Relaxed point defects in TiMgCu2O4 (C2/c)

Each is one defect in a periodic cell, named by the atoms that it adds and removes. Nearby atoms may have rearranged, and its site needn't be the most stable one. Unless it was free, the lattice is the bulk crystal's, which may come from another functional.

One Cu vacancy (Cu19Mg10O40Ti10, charge +1), loosely relaxed in r2SCAN:
79
Lattice="-7.4802 -3.0391 4.9944 2.9054 -3.0391 9.9835 -5.9553 9.1173 0.0017" pbc="T T T"
Ti -0.471 0.829 1.166
Mg -6.339 6.835 1.238
Cu -3.378 2.193 1.262
Cu -3.378 5.303 1.311
O -1.615 2.214 1.783
O -1.63 -0.704 1.853
O -5.824 3.734 3.158
O -5.843 6.883 3.247
O -5.807 0.826 3.348
Cu -10.033 6.832 3.646
Cu -4.025 0.796 3.699
Cu -4.06 3.788 3.694
Ti -1.083 -0.89 3.759
Ti -7.018 2.226 3.826
Mg -7.05 5.305 3.778
O -2.275 0.728 4.247
O -2.312 3.855 4.232
O -8.301 6.902 4.243
O -8.243 0.83 4.261
O -8.299 3.74 4.309
O -0.691 -0.712 5.689
O -6.613 2.355 5.697
O -12.605 5.389 5.674
O -6.653 -0.877 5.795
O -6.667 5.247 5.793
Ti -1.964 0.853 6.122
Ti -7.957 3.874 6.234
Mg -1.946 -2.284 6.271
Cu 1.048 -0.761 6.294
Mg -7.831 0.747 6.263
Cu -4.88 2.306 6.297
Cu -4.907 5.306 6.295
Cu -4.946 -0.872 6.556
Cu -10.943 5.455 6.591
O -3.109 2.223 6.734
O -9.091 2.322 6.824
O -9.098 5.255 6.824
O -3.138 5.39 6.8
O -3.113 -0.658 6.919
O -7.263 -2.372 8.101
O -1.314 0.826 8.144
O -7.325 3.676 8.134
O -5.768 -2.439 8.151
O -1.53 -2.222 8.314
O -7.335 0.828 8.258
Cu -5.567 3.751 8.645
Mg -8.491 -0.749 8.745
Ti -2.349 -0.565 8.717
Cu -5.562 0.787 8.697
Mg -2.654 2.345 8.736
Cu -11.551 3.782 8.688
Cu 0.267 -2.258 8.784
Ti -8.562 2.188 8.757
Mg -8.423 5.189 8.761
O -3.848 3.893 9.219
O 2.051 -2.322 9.256
O -3.822 0.649 9.277
O -9.813 3.757 9.286
O -2.232 -0.797 10.632
O -2.255 -3.817 10.726
O -2.215 2.166 10.745
O -8.15 2.369 10.667
O -8.137 -0.847 10.764
Mg -9.363 0.772 11.237
Ti -3.492 0.815 11.245
Ti -9.513 3.848 11.205
Cu -0.497 -3.764 11.297
Cu -6.419 2.295 11.267
Mg -3.34 -2.291 11.411
Cu -6.406 -0.756 11.357
O -4.655 -3.811 11.734
O -4.655 2.205 11.736
O -4.623 -0.735 11.818
O -8.899 3.755 13.131
O -8.887 0.838 13.223
Cu -7.052 -2.216 13.674
Cu -7.12 0.762 13.673
Mg -4.131 -3.797 13.767
Ti -10.034 2.238 13.787
